Relaxed structures from a DFT study of 1,2,4-triazole adsorbed on bare RuO2(110)

They can include metastable forms and reference structures, such as a clean host or a free molecule. Learned potentials proposed many of the starting structures, and made any amorphous part.

A slab (C2H3N3O72Ru36, net moment 10.2 μB), relaxed in r2SCAN+rVV10 with the first 36 atoms held:
116
Lattice="11.253 0 0 -4.1649 10.4539 0 0 0 30" pbc="T T F"
O 0 0 5
O 8.683 1.742 5
O 6.114 3.484 5
O 3.544 5.227 5
O 0.975 6.969 5
O -1.594 8.711 5
O 2.367 0.725 6.229
Ru 4.341 0.871 6.229
Ru 9.967 0.871 6.229
O 6.316 1.017 6.229
O -0.202 2.467 6.229
Ru 1.772 2.613 6.229
Ru 7.398 2.613 6.229
O 3.747 2.759 6.229
O 8.481 4.21 6.229
Ru -0.797 4.356 6.229
Ru 4.829 4.356 6.229
O 1.177 4.501 6.229
O 5.911 5.952 6.229
Ru 2.26 6.098 6.229
Ru 7.886 6.098 6.229
O -1.392 6.244 6.229
O 3.342 7.694 6.229
Ru -0.31 7.84 6.229
Ru 5.316 7.84 6.229
O 7.29 7.986 6.229
O 0.773 9.436 6.229
Ru -2.879 9.582 6.229
Ru 2.747 9.582 6.229
O 4.721 9.728 6.229
O 0 0 7.457
O 8.683 1.742 7.457
O 6.114 3.484 7.457
O 3.544 5.227 7.457
O 0.975 6.969 7.457
O -1.594 8.711 7.457
O 4.345 0.87 8.1
O 1.773 2.614 8.1
O -0.799 4.358 8.1
O 7.879 6.103 8.107
O 5.316 7.84 8.108
O 2.755 9.577 8.107
Ru 3.06 1.741 9.324
Ru 0.487 3.486 9.324
Ru 9.167 5.23 9.32
Ru 6.586 6.979 9.347
Ru 4.047 8.701 9.347
Ru 1.467 10.451 9.321
Ru 0.002 0.001 9.414
O 1.977 0.146 9.377
O 6.71 1.596 9.375
Ru 8.684 1.742 9.412
O -0.595 1.89 9.377
O 4.141 3.337 9.379
Ru 6.116 3.484 9.411
O 8.089 3.631 9.374
O 1.569 5.082 9.38
Ru 3.544 5.226 9.416
O 5.517 5.374 9.384
O -1 6.824 9.375
Ru 0.975 6.97 9.411
O 2.951 7.113 9.384
O 7.682 8.567 9.383
Ru -1.594 8.711 9.412
O 0.38 8.858 9.374
O 5.117 10.306 9.383
O 4.346 0.869 10.561
O 1.773 2.613 10.559
O -0.8 4.358 10.561
O 7.881 6.101 10.561
O 5.317 7.841 10.622
O 2.752 9.578 10.562
O 0.005 0.006 11.336
O 8.681 1.746 11.339
O 6.124 3.482 11.339
O 3.543 5.224 11.342
O 0.971 6.977 11.339
O -1.589 8.71 11.338
Ru 4.349 0.868 12.412
Ru 1.774 2.615 12.41
Ru -0.801 4.361 12.412
Ru 7.885 6.102 12.411
Ru 2.753 9.581 12.412
O 2.388 0.748 12.6
Ru 9.966 0.881 12.644
O 6.312 0.995 12.615
O -0.188 2.494 12.6
O 3.739 2.736 12.59
O 8.492 4.233 12.617
Ru 4.842 4.34 12.63
O 1.16 4.485 12.59
O 5.93 5.955 12.616
Ru 2.241 6.104 12.631
O -1.41 6.231 12.615
O 3.34 7.712 12.619
Ru 5.322 7.846 12.556
O 7.297 7.971 12.607
O 0.791 9.454 12.617
Ru -2.868 9.584 12.643
O 4.706 9.727 12.609
Ru 7.406 2.611 12.671
Ru -0.314 7.845 12.671
O 0.026 0.036 13.751
O 8.693 1.756 13.78
O 6.113 3.468 13.774
O 3.516 5.184 13.767
O 0.96 6.961 13.774
O -1.585 8.725 13.78
N 5.322 7.825 14.677
H 4.156 6.112 14.83
N 4.674 6.858 15.367
H 6.459 9.457 15.376
C 5.87 8.589 15.626
C 4.857 7.079 16.667
N 5.602 8.158 16.867
H 4.438 6.441 17.429

A slab (C2H3N3O72Ru36, net moment 10.2 μB), relaxed in r2SCAN+rVV10 with the first 36 atoms held:
116
Lattice="11.253 0 0 -4.1649 10.4539 0 0 0 30" pbc="T T F"
O 0 0 5
O 8.683 1.742 5
O 6.114 3.484 5
O 3.544 5.227 5
O 0.975 6.969 5
O -1.594 8.711 5
O 2.367 0.725 6.229
Ru 4.341 0.871 6.229
Ru 9.967 0.871 6.229
O 6.316 1.017 6.229
O -0.202 2.467 6.229
Ru 1.772 2.613 6.229
Ru 7.398 2.613 6.229
O 3.747 2.759 6.229
O 8.481 4.21 6.229
Ru -0.797 4.356 6.229
Ru 4.829 4.356 6.229
O 1.177 4.501 6.229
O 5.911 5.952 6.229
Ru 2.26 6.098 6.229
Ru 7.886 6.098 6.229
O -1.392 6.244 6.229
O 3.342 7.694 6.229
Ru -0.31 7.84 6.229
Ru 5.316 7.84 6.229
O 7.29 7.986 6.229
O 0.773 9.436 6.229
Ru -2.879 9.582 6.229
Ru 2.747 9.582 6.229
O 4.721 9.728 6.229
O 0 0 7.457
O 8.683 1.742 7.457
O 6.114 3.484 7.457
O 3.544 5.227 7.457
O 0.975 6.969 7.457
O -1.594 8.711 7.457
O 4.341 0.871 8.103
O 1.776 2.612 8.104
O -0.797 4.356 8.099
O 7.887 6.098 8.101
O 5.317 7.84 8.099
O 2.744 9.585 8.104
Ru 5.613 0.009 9.337
Ru 3.071 1.734 9.338
Ru 0.489 3.485 9.319
Ru -2.081 5.227 9.325
Ru 6.601 6.969 9.325
Ru 4.031 8.712 9.318
Ru 0.001 0.001 9.415
O 1.976 0.145 9.38
O 6.708 1.598 9.381
Ru 8.684 1.742 9.415
O -0.594 1.889 9.376
O 4.142 3.338 9.382
Ru 6.116 3.486 9.417
O 8.09 3.631 9.379
O 1.57 5.081 9.375
Ru 3.544 5.227 9.416
O 5.518 5.374 9.381
O -0.998 6.823 9.382
Ru 0.976 6.969 9.415
O 2.95 7.115 9.375
O 7.682 8.566 9.379
Ru -1.596 8.711 9.416
O 0.377 8.858 9.382
O 5.114 10.308 9.376
O 2.742 9.582 10.549
O 4.343 0.873 10.599
O 1.778 2.615 10.552
O -0.796 4.356 10.565
O 7.887 6.098 10.564
O 5.316 7.841 10.565
O 11.25 0.001 11.343
O 8.69 1.742 11.343
O 6.118 3.487 11.342
O 3.538 5.233 11.345
O 0.983 6.963 11.344
O -1.599 8.71 11.341
Ru 1.767 2.616 12.4
Ru -0.799 4.357 12.416
Ru 7.887 6.098 12.415
Ru 5.322 7.84 12.416
Ru 2.757 9.582 12.397
Ru 4.345 0.873 12.521
O 2.362 0.755 12.587
O 6.326 0.989 12.585
O -0.189 2.487 12.615
O 3.723 2.754 12.599
O 8.493 4.229 12.62
Ru 4.827 4.356 12.647
O 1.163 4.485 12.625
O 5.927 5.97 12.614
O -1.405 6.227 12.612
O 3.36 7.713 12.623
Ru -0.306 7.84 12.64
O 7.282 7.968 12.62
O 0.799 9.443 12.593
O 4.712 9.71 12.614
Ru 9.97 0.872 12.668
Ru 7.402 2.605 12.656
Ru 2.262 6.099 12.674
Ru -2.881 9.594 12.656
O 11.249 0.001 13.785
O 8.69 1.742 13.784
O 6.108 3.472 13.766
O 3.544 5.224 13.787
O 0.979 6.98 13.788
O -1.588 8.722 13.766
N 4.339 0.856 14.627
H 0.583 9.246 15.09
H 3.897 2.897 15.172
C 0.373 10.255 15.408
C 4.084 1.884 15.491
N 4.406 0.2 16.671
N 4.115 1.518 16.751
H 0.316 10.101 17.508

A slab (C2H3N3O72Ru36, net moment 4.2 μB), relaxed in rev-vdW-DF2 with the first 36 atoms held:
116
Lattice="11.316 0 0 -4.1882 10.5124 0 0 0 30.168" pbc="T T F"
O 0 0 5.028
O 8.732 1.752 5.028
O 6.148 3.503 5.028
O 3.564 5.256 5.028
O 0.981 7.008 5.028
O -1.603 8.76 5.028
O 2.38 0.729 6.264
Ru 4.365 0.876 6.264
Ru 10.023 0.876 6.264
O 6.351 1.023 6.264
O -0.203 2.481 6.264
Ru 1.782 2.628 6.264
Ru 7.439 2.628 6.264
O 3.768 2.775 6.264
O 8.528 4.234 6.264
Ru -0.802 4.38 6.264
Ru 4.856 4.38 6.264
O 1.184 4.526 6.264
O 5.944 5.985 6.264
Ru 2.273 6.132 6.264
Ru 7.93 6.132 6.264
O -1.4 6.279 6.264
O 3.361 7.737 6.264
Ru -0.312 7.884 6.264
Ru 5.346 7.884 6.264
O 7.331 8.031 6.264
O 0.777 9.489 6.264
Ru -2.895 9.636 6.264
Ru 2.762 9.636 6.264
O 4.747 9.783 6.264
O 0 0 7.499
O 8.732 1.752 7.499
O 6.148 3.503 7.499
O 3.564 5.256 7.499
O 0.981 7.008 7.499
O -1.603 8.76 7.499
O 4.369 0.873 8.157
O 1.783 2.629 8.156
O -0.805 4.381 8.157
O 7.925 6.138 8.164
O 5.346 7.884 8.165
O 2.77 9.633 8.165
O 1.981 0.139 9.428
O 6.751 1.613 9.427
Ru 3.077 1.751 9.371
Ru 8.732 1.753 9.45
O -0.603 1.892 9.428
O 4.17 3.363 9.427
Ru 0.489 3.506 9.371
O 8.128 3.646 9.426
O 1.582 5.118 9.428
Ru 3.564 5.256 9.446
Ru 9.219 5.259 9.371
O 5.544 5.397 9.431
O -0.999 6.868 9.427
Ru 6.624 7.018 9.392
O 2.963 7.147 9.431
O 7.73 8.623 9.432
Ru -1.602 8.76 9.45
Ru 4.069 8.751 9.392
O 0.379 8.899 9.426
O 5.15 10.372 9.432
Ru 1.474 10.511 9.371
Ru 0.001 0.001 9.458
Ru 6.149 3.505 9.46
Ru 0.981 7.009 9.46
O 4.37 0.876 10.599
O 1.781 2.625 10.593
O -0.803 4.383 10.599
O 7.923 6.134 10.599
O 2.767 9.63 10.599
O 5.349 7.888 10.652
O 0.001 0.001 11.386
O 8.726 1.757 11.381
O 6.163 3.498 11.394
O 3.563 5.255 11.373
O 0.969 7.019 11.394
O -1.597 8.757 11.381
Ru 4.37 0.876 12.477
Ru 1.781 2.626 12.466
Ru -0.803 4.384 12.477
Ru 7.923 6.133 12.474
Ru 2.766 9.629 12.475
O 2.404 0.752 12.615
O 6.342 0.991 12.63
O -0.19 2.511 12.615
O 3.748 2.755 12.603
O 8.543 4.261 12.631
O 1.173 4.501 12.603
O 5.954 5.999 12.637
O -1.426 6.258 12.63
O 3.37 7.751 12.637
Ru 5.351 7.891 12.619
O 7.335 8.006 12.637
O 0.797 9.513 12.631
O 4.723 9.776 12.638
Ru 10.01 0.889 12.683
Ru 7.449 2.62 12.701
Ru 4.836 4.386 12.675
Ru 2.286 6.115 12.675
Ru -0.322 7.889 12.701
Ru -2.878 9.628 12.683
O 0.025 0.037 13.743
O 6.134 3.494 13.741
O 0.976 6.991 13.741
O 8.744 1.774 13.826
O -1.588 8.779 13.826
O 3.542 5.223 13.898
N 5.346 7.879 14.734
H 4.17 6.144 14.918
N 4.698 6.919 15.446
H 6.48 9.545 15.407
C 5.89 8.673 15.673
C 4.877 7.172 16.748
N 5.62 8.266 16.927
H 4.457 6.547 17.529

A slab (C2H3N3O72Ru36, net moment 7.9 μB), relaxed in vdW-DF2 with the first 36 atoms held:
116
Lattice="11.6063 0 0 -4.2956 10.7821 0 0 0 30.942" pbc="T T F"
O 0 0 5.157
O 8.956 1.797 5.157
O 6.306 3.593 5.157
O 3.655 5.391 5.157
O 1.006 7.188 5.157
O -1.644 8.985 5.157
O 2.441 0.748 6.425
Ru 4.477 0.898 6.425
Ru 10.28 0.898 6.425
O 6.514 1.049 6.425
O -0.208 2.545 6.425
Ru 1.828 2.695 6.425
Ru 7.63 2.695 6.425
O 3.865 2.846 6.425
O 8.747 4.342 6.425
Ru -0.822 4.493 6.425
Ru 4.981 4.493 6.425
O 1.214 4.642 6.425
O 6.097 6.139 6.425
Ru 2.331 6.29 6.425
Ru 8.134 6.29 6.425
O -1.436 6.44 6.425
O 3.447 7.936 6.425
Ru -0.32 8.086 6.425
Ru 5.483 8.086 6.425
O 7.519 8.237 6.425
O 0.797 9.732 6.425
Ru -2.969 9.883 6.425
Ru 2.833 9.883 6.425
O 4.869 10.034 6.425
O 0 0 7.691
O 8.956 1.797 7.691
O 6.306 3.593 7.691
O 3.655 5.391 7.691
O 1.006 7.188 7.691
O -1.644 8.985 7.691
O 4.48 0.898 8.367
O 1.828 2.696 8.367
O -0.824 4.494 8.367
O 8.127 6.294 8.374
O 5.483 8.086 8.377
O 2.839 9.879 8.374
Ru 3.155 1.796 9.618
Ru 0.502 3.595 9.618
Ru 9.456 5.393 9.615
Ru 6.793 7.198 9.64
Ru 4.173 8.974 9.64
Ru 1.511 10.78 9.615
Ru 0.001 0 9.698
O 2.034 0.146 9.671
O 6.924 1.65 9.668
Ru 8.956 1.797 9.697
O -0.617 1.944 9.671
O 4.274 3.447 9.672
Ru 6.308 3.594 9.697
O 8.34 3.74 9.668
O 1.621 5.246 9.673
Ru 3.655 5.39 9.7
O 5.686 5.539 9.677
O -1.03 7.042 9.668
Ru 1.004 7.189 9.697
O 3.041 7.332 9.677
O 7.925 8.841 9.675
Ru -1.645 8.985 9.697
O 0.389 9.132 9.668
O 5.28 10.634 9.675
O 4.481 0.897 10.883
O 1.828 2.695 10.88
O -0.824 4.494 10.883
O 8.128 6.292 10.881
O 5.484 8.088 10.937
O 2.838 9.879 10.881
O 0.001 0.001 11.673
O 8.953 1.8 11.675
O 6.314 3.59 11.675
O 3.654 5.389 11.679
O 0.998 7.194 11.675
O -1.642 8.983 11.675
Ru 4.481 0.897 12.802
Ru 1.828 2.696 12.797
Ru -0.826 4.495 12.802
Ru 8.13 6.292 12.796
Ru 2.836 9.881 12.796
Ru 5.485 8.09 12.946
O 2.462 0.775 12.96
Ru 10.278 0.905 13.018
O 6.502 1.02 12.971
O -0.191 2.574 12.96
Ru 7.634 2.693 13.037
O 3.849 2.82 12.954
O 8.761 4.371 12.972
Ru 4.987 4.481 13.009
O 1.196 4.619 12.954
O 6.119 6.148 12.979
Ru 2.317 6.291 13.009
O -1.459 6.418 12.971
O 3.447 7.96 12.978
Ru -0.324 8.089 13.037
O 7.52 8.211 12.976
O 0.818 9.756 12.972
Ru -2.964 9.883 13.018
O 4.845 10.025 12.975
O 0.018 0.027 14.136
O 6.3 3.58 14.146
O 0.994 7.178 14.146
O 8.965 1.81 14.154
O 3.64 5.368 14.17
O -1.636 8.998 14.155
N 5.473 8.081 15.136
H 4.306 6.358 15.36
H 6.592 9.744 15.824
N 4.814 7.114 15.862
C 6.005 8.88 16.081
C 4.98 7.378 17.17
N 5.722 8.477 17.345
H 4.558 6.764 17.947
